Relaxed point defects in MgSiO3 (Pbcn)

Each is one defect in a periodic cell, named by the atoms that it adds and removes. Nearby atoms may have rearranged, and its site needn't be the most stable one. Unless it was free, the lattice is the bulk crystal's, which may come from another functional.

Ca in place of one Mg atom (CaMg15O48Si16), loosely relaxed in r2SCAN:
80
Lattice="0 -8.7259 -5.3179 0 8.7259 -5.3179 9.2639 0 -5.3179" pbc="T T T"
Si 6.555 -0.792 -13.654
O 8.168 -0.802 -13.733
O 8.121 2.168 -13.641
O 7.871 -4.56 -12.292
O 7.884 4.264 -12.315
O 6.012 -0.199 -12.195
Mg 9.238 -6.44 -11.976
Mg 4.632 -2.066 -11.967
Mg 9.24 -0.817 -11.986
O 3.252 -0.201 -11.74
O 7.977 -2.167 -11.153
O 5.667 -3.585 -11.088
Si 7.273 -3.593 -11.107
O 8.171 0.82 -11.064
Si 7.344 5.182 -11.053
Si 6.557 0.803 -11.003
O 5.786 2.197 -11.019
O 8.13 6.568 -11.005
O 3.488 -2.182 -10.261
Si 2.708 -0.792 -10.28
O 1.095 -0.802 -10.202
O 3.555 3.536 -10.214
O 7.816 -4.294 -9.693
O 7.887 4.514 -9.628
O 6.017 0.228 -9.53
Mg 4.624 -3.529 -9.307
Mg 0.001 0.842 -9.31
Mg 4.639 2.062 -9.316
Mg 4.64 5.196 -9.308
Mg 9.263 6.446 -9.308
O 3.251 0.219 -9.094
O 5.709 -5.19 -8.398
Si 7.323 -5.181 -8.392
O 5.791 -2.176 -8.362
O 8.122 2.157 -8.371
O 5.726 3.531 -8.43
Si 7.339 3.541 -8.415
O 5.775 6.544 -8.355
Si 6.549 -0.771 -8.327
O 8.159 -0.744 -8.344
O 3.477 -6.529 -7.594
Si 1.92 -3.543 -7.558
O 1.136 -2.156 -7.617
O 1.102 0.83 -7.57
Si 2.716 0.798 -7.627
O 3.5 2.183 -7.612
O 3.538 -3.529 -7.541
Si 1.991 5.134 -7.505
O 3.598 5.141 -7.526
O 5.999 -0.212 -6.857
Mg 4.631 -5.192 -6.648
Mg 4.632 -2.056 -6.649
Mg 0.022 2.289 -6.644
Mg 4.632 3.511 -6.648
O 3.267 -0.212 -6.443
O 1.379 -4.446 -6.287
O 1.392 4.178 -6.314
O 5.727 -3.529 -5.756
Si 6.548 0.798 -5.672
O 8.161 0.829 -5.73
O 5.764 2.183 -5.685
O 1.143 -6.555 -4.982
Si 2.717 -0.769 -4.972
O 1.107 -0.741 -4.957
Si 1.941 -5.179 -4.901
O 3.474 -2.175 -4.935
O 1.143 2.156 -4.934
Si 1.926 3.54 -4.88
O 3.539 3.531 -4.865
O 6.013 0.217 -4.206
Ca 0.005 -2.492 -3.993
Mg 0 0.822 -3.992
Mg 4.625 2.061 -3.98
O 3.248 0.231 -3.769
O 1.379 4.501 -3.657
O 1.446 -4.302 -3.595
Si 2.706 0.802 -2.295
O 1.092 0.82 -2.238
O 1.29 -2.164 -2.15
Mg 0.025 -0.819 -1.316

Ca in place of one Mg atom (CaMg15O48Si16, charge +2), loosely relaxed in r2SCAN:
80
Lattice="0 -8.7259 -5.3179 0 8.7259 -5.3179 9.2639 0 -5.3179" pbc="T T T"
Ca 8.915 0.683 -14.606
Si 6.53 -0.857 -13.629
O 8.13 -1.094 -13.509
O 7.958 2.207 -13.385
O 7.945 -4.53 -12.28
O 7.89 4.423 -12.294
O 5.995 -0.174 -12.219
Mg 4.619 -2.111 -11.946
Mg 9.16 -1.126 -11.797
O 3.201 -0.325 -11.795
Mg 9.091 2.518 -11.808
O 5.718 -3.612 -11.07
O 8.251 0.714 -11.133
Si 6.63 0.8 -11.064
O 5.981 2.267 -11.064
Si 7.325 -3.673 -10.992
Si 7.32 5.339 -11.045
O 8.02 6.764 -10.967
O 8.025 -2.261 -10.801
O 3.431 -2.309 -10.293
Si 2.692 -0.905 -10.317
O 1.084 -0.925 -10.199
O 3.641 3.585 -10.15
O 7.901 -4.416 -9.637
O 6.05 0.27 -9.581
O 1.466 2.058 -9.636
O 7.96 4.699 -9.632
Mg 9.262 0.785 -9.352
Mg 4.967 2.172 -9.354
Mg 4.592 -3.572 -9.314
Mg 4.598 5.282 -9.332
Mg 9.254 6.335 -9.271
Mg 9.202 -2.327 -9.17
O 3.285 0.075 -9.136
O 8.133 2.28 -8.589
Si 7.394 3.69 -8.459
O 5.67 -5.103 -8.384
O 5.725 -2.167 -8.413
Si 6.511 -0.776 -8.384
O 8.129 -0.787 -8.372
O 5.799 3.721 -8.448
Si 7.27 -5.106 -8.301
O 5.646 6.569 -8.349
O 1.429 1.698 -8.167
Si 2.938 0.908 -7.801
O 3.932 2.102 -7.7
O 3.58 -6.613 -7.531
Si 1.892 -3.787 -7.494
O 3.495 -3.652 -7.492
O 1.045 -2.434 -7.485
Si 1.909 5.208 -7.482
O 3.515 5.159 -7.541
O 5.902 -0.185 -6.927
Mg 9.2 2.405 -6.928
Mg 4.63 -2.142 -6.719
Mg 9.252 -0.776 -6.668
Mg 4.705 3.563 -6.653
Mg 4.674 -5.205 -6.632
O 2.765 -0.03 -6.521
O 1.345 4.244 -6.269
O 1.39 -4.877 -6.236
O 8.127 0.98 -6.02
Si 6.523 0.817 -5.776
O 5.715 -3.503 -5.746
O 5.746 2.189 -5.634
O 3.499 -2.056 -5.09
O 1.166 2.072 -5.089
Si 2.617 -0.731 -5.012
Si 1.932 3.467 -4.913
O 3.536 3.495 -4.909
O 1.027 -0.902 -4.81
Si 2.054 -5.116 -4.739
O 6.28 0.182 -4.247
Mg 4.639 2.096 -3.958
O 3.217 0.264 -3.833
O 1.386 -4.133 -3.65
O 1.364 4.221 -3.561
Si 2.736 0.768 -2.309
O 1.108 -2.15 -2.211
O 1.114 0.891 -2.229
